Relaxed surfaces of CuHg2BSe4 (I-4)

Miller indices refer to the conventional cell with roughly a = 5.8 Å, c = 10.9 Å. A slab's termination, or an adsorbate's site, needn't be the most stable one. Unless it was free, the lattice is the bulk crystal's, which may come from another functional.

A (102) slab (6 B, 6 Cu, 12 Hg and 24 Se atoms), relaxed in r2SCAN with the first 16 atoms held:
48
Lattice="5.7752 0 0 0 15.79 0 0 0 24.5073" pbc="T T F"
Se 1.599 5.579 11.008
Hg 0 3.393 11.343
Cu 0 7.341 11.343
Se 1.06 9.497 11.311
B 0 11.288 11.343
Hg 0 15.236 11.343
Se 1.827 1.375 11.522
Se 1.289 12.913 11.531
Se 4.486 11.362 12.977
B 2.888 1.281 13.312
Hg 2.888 5.229 13.312
Hg 2.888 9.176 13.312
Cu 2.888 13.124 13.312
Se 3.948 15.279 13.28
Se 4.176 2.906 13.5
Se 4.715 7.158 13.491
Se 1.445 9.738 6.857
Se 1.228 13.831 7.211
Se 1.39 1.238 7.395
Se 1.922 5.628 7.539
Cu 0.577 11.666 7.828
Hg 0.383 3.573 7.912
Hg 0.166 7.777 7.898
B 0.365 15.449 7.96
Se 4.485 15.538 9.032
Hg 2.7 9.58 9.147
Cu 2.867 1.576 9.305
Se 3.952 3.711 9.346
B 2.878 5.518 9.339
Hg 2.843 13.217 9.262
Se 4.736 11.354 9.544
Se 4.072 7.205 9.614
Se 1.59 1.438 14.963
Hg 0.113 15.033 15.222
Se 1.039 5.233 15.261
B 0.006 7.056 15.309
Hg 5.592 10.776 15.348
Se 1.334 8.67 15.434
Se 1.721 12.85 15.396
Cu 5.527 3.158 15.501
Cu 3.314 9.038 16.635
B 3.207 12.834 16.673
Hg 3.227 5.021 16.769
Hg 3.393 0.972 16.864
Se 4.711 7.205 17.033
Se 3.952 11.159 17.398
Se 4.221 14.354 17.405
Se 4.608 3.043 17.689

A (102) slab (12 B, 12 Cu, 24 Hg and 48 Se atoms), relaxed in r2SCAN with the first 34 atoms held:
96
Lattice="11.5504 0 0 0 15.79 0 0 0 25.9533" pbc="T T F"
Se 1.599 5.579 11.008
Se 7.374 5.579 11.008
Hg 0 3.393 11.343
Hg 5.775 3.393 11.343
Cu 0 7.341 11.343
Cu 5.775 7.341 11.343
Se 1.06 9.497 11.311
Se 6.836 9.497 11.311
B 0 11.288 11.343
B 5.775 11.288 11.343
Hg 0 15.236 11.343
Hg 5.775 15.236 11.343
Se 1.827 1.375 11.522
Se 7.602 1.375 11.522
Se 1.289 12.913 11.531
Se 7.064 12.913 11.531
Se 4.486 11.362 12.977
Se 10.262 11.362 12.977
B 2.888 1.281 13.312
B 8.663 1.281 13.312
Hg 2.888 5.229 13.312
Hg 8.663 5.229 13.312
Hg 2.888 9.176 13.312
Hg 8.663 9.176 13.312
Cu 2.888 13.124 13.312
Cu 8.663 13.124 13.312
Se 3.948 15.279 13.28
Se 9.723 15.279 13.28
Se 4.176 2.906 13.5
Se 9.952 2.906 13.5
Se 4.715 7.158 13.491
Se 10.49 7.158 13.491
Se 1.599 1.354 14.946
Se 7.374 1.354 14.946
Se 7.263 9.787 6.888
Se 1.281 14.046 7.097
Hg 1.558 10.062 7.152
Se 6.998 13.849 7.225
Se 7.149 1.253 7.42
Se 1.328 1.461 7.395
Se 7.747 5.547 7.537
Se 1.927 5.821 7.555
Hg 6.079 7.674 7.749
Cu 6.353 11.686 7.829
Hg 6.104 3.582 7.939
Hg 0.325 3.893 7.895
B 0.373 15.633 7.904
B 6.124 15.466 7.968
Cu 0.304 12.291 8.117
Se 10.287 15.542 9.005
Se 4.46 15.562 9.034
Hg 8.532 9.129 9.109
Cu 8.663 1.536 9.319
Cu 2.828 1.6 9.284
B 2.85 5.528 9.296
Hg 8.614 13.149 9.252
Hg 2.788 13.31 9.277
Se 3.927 3.713 9.36
Se 9.719 3.681 9.362
B 8.696 5.528 9.383
Se 10.046 7.061 9.449
Se 4.209 7.105 9.542
Se 4.739 11.438 9.532
Hg 3.034 9.434 9.611
Se 10.463 11.24 9.571
Hg 5.875 14.899 15.21
Se 6.807 5.242 15.257
Se 1.05 5.256 15.27
B 5.77 7.073 15.312
B 11.549 7.084 15.305
Se 1.269 8.742 15.38
Se 7.093 8.693 15.434
Hg 5.696 10.929 15.419
Se 1.722 12.839 15.38
Se 7.546 12.86 15.352
Cu 5.626 3.08 15.456
Cu 11.406 3.104 15.461
Hg 11.229 10.884 15.538
Hg 11.532 15.01 15.464
Cu 3.239 8.998 16.595
Hg 8.977 5.033 16.746
Cu 9.046 9.063 16.716
B 3.19 12.792 16.674
Hg 3.415 0.931 16.843
Hg 3.236 4.985 16.765
Hg 9.142 1.008 16.935
Se 4.681 7.21 17.022
Se 10.465 7.226 17.02
B 8.5 12.899 17.199
Se 3.922 11.101 17.38
Se 4.199 14.306 17.431
Se 9.625 11.154 17.54
Se 9.935 14.408 17.506
Se 4.645 3.016 17.631
Se 10.41 3.1 17.631
Se 7.259 12.955 18.698

A (100) slab (4 B, 4 Cu, 8 Hg and 16 Se atoms), relaxed in r2SCAN:
32
Lattice="5.7752 0 0 0 10.7662 0 0 0 26.0003" pbc="T T F"
Se 0.816 1.796 6.532
Hg 2.713 0.324 7.049
Se 4.401 9.434 7.72
Hg 1.311 3.199 8.539
Cu 0.185 0.433 8.668
B 3.314 8.645 9.194
Se 4.114 6.976 9.821
Se 1.678 9.557 9.811
Se 4.696 1.919 10.165
Se 1.1 4.471 10.628
Cu 3.02 5.701 11.524
Hg 3.049 0.468 11.579
B 5.753 3.019 11.598
Hg 0.045 8.091 11.575
Se 4.423 4.156 12.733
Se 1.007 1.657 12.82
Se 1.881 7.04 13.18
Se 4.239 9.539 13.267
Hg 2.842 2.708 14.426
Hg 5.614 5.851 14.422
B 2.909 8.402 14.402
Cu 5.643 0.318 14.476
Se 1.788 9.854 15.372
Se 3.967 7.302 15.835
Se 4.549 1.593 16.179
Se 1.21 4.174 16.19
B 5.349 3.262 16.807
Cu 2.703 5.816 17.332
Hg 1.576 8.582 17.461
Se 4.262 4.051 18.28
Hg 0.174 5.707 18.951
Se 2.071 7.179 19.468

A (110) slab (3 B, 3 Cu, 6 Hg and 12 Se atoms), relaxed in r2SCAN with the first 8 atoms held:
24
Lattice="6.7568 0 0 -1.8206 6.5069 0 0 0 24.8915" pbc="T T F"
Se 1.085 3.824 11.154
Hg 3.378 0 11.315
B -0.91 3.253 11.315
Se 5.834 1.178 11.477
Se 4.952 4.135 12.976
Cu 0 0 13.357
Hg 2.468 3.253 13.357
Se 2.289 0.624 13.738
Se 5.488 0.589 6.989
Se 1.82 4.463 7.078
B 1.965 6.353 7.666
Hg -0.384 3.154 7.751
Se 2.532 0.859 8.786
Cu 2.353 3.282 9.167
Hg -1.777 6.462 9.34
Se 4.708 3.848 9.672
Se 5.44 0.449 15.281
B 1.61 6.495 15.386
Se 1.366 4.414 15.48
Hg 5.559 3.09 15.599
Cu 2.875 3.274 16.805
Se 2.707 0.897 17.077
Hg -1.222 6.035 17.335
Se 4.738 3.774 18.043

A (103) slab (4 B, 4 Cu, 8 Hg and 16 Se atoms), relaxed in r2SCAN with the first 13 atoms held:
32
Lattice="5.7752 0 0 -2.8876 10.1991 0 0 0 25.9477" pbc="T T F"
Se 1.289 0.526 10.993
Hg 0 2.841 11.257
Se 1.827 4.7 11.806
Hg 0 6.714 12.019
Se 1.599 8.924 12.112
Cu 2.888 0.389 12.781
Se 3.948 2.51 13.166
B 2.888 4.262 13.543
Se -1.599 5.819 14.041
Hg 2.888 8.135 14.305
Se -1.06 9.993 14.854
Hg 0 1.809 15.068
Se 1.599 4.018 15.16
Se 1.034 2.065 7.19
Se 1.414 5.321 7.707
B 0.396 3.678 8.056
Hg 2.994 1.271 8.686
Hg 0.39 7.467 8.703
Se 1.941 9.575 8.69
Se 4.482 3.658 9.104
Cu 2.849 5.359 9.652
Se -1.839 7.424 10.136
B 2.886 9.218 10.499
Cu -0.229 5.719 16.043
Se 1.074 7.828 16.235
B 0.042 9.636 16.611
Hg 3.291 3.874 17.017
Se 4.091 1.115 17.055
Hg 3.228 7.452 17.733
Cu 0.134 0.227 17.99
Se -1.008 5.374 18.307
Se -0.847 9.398 18.465
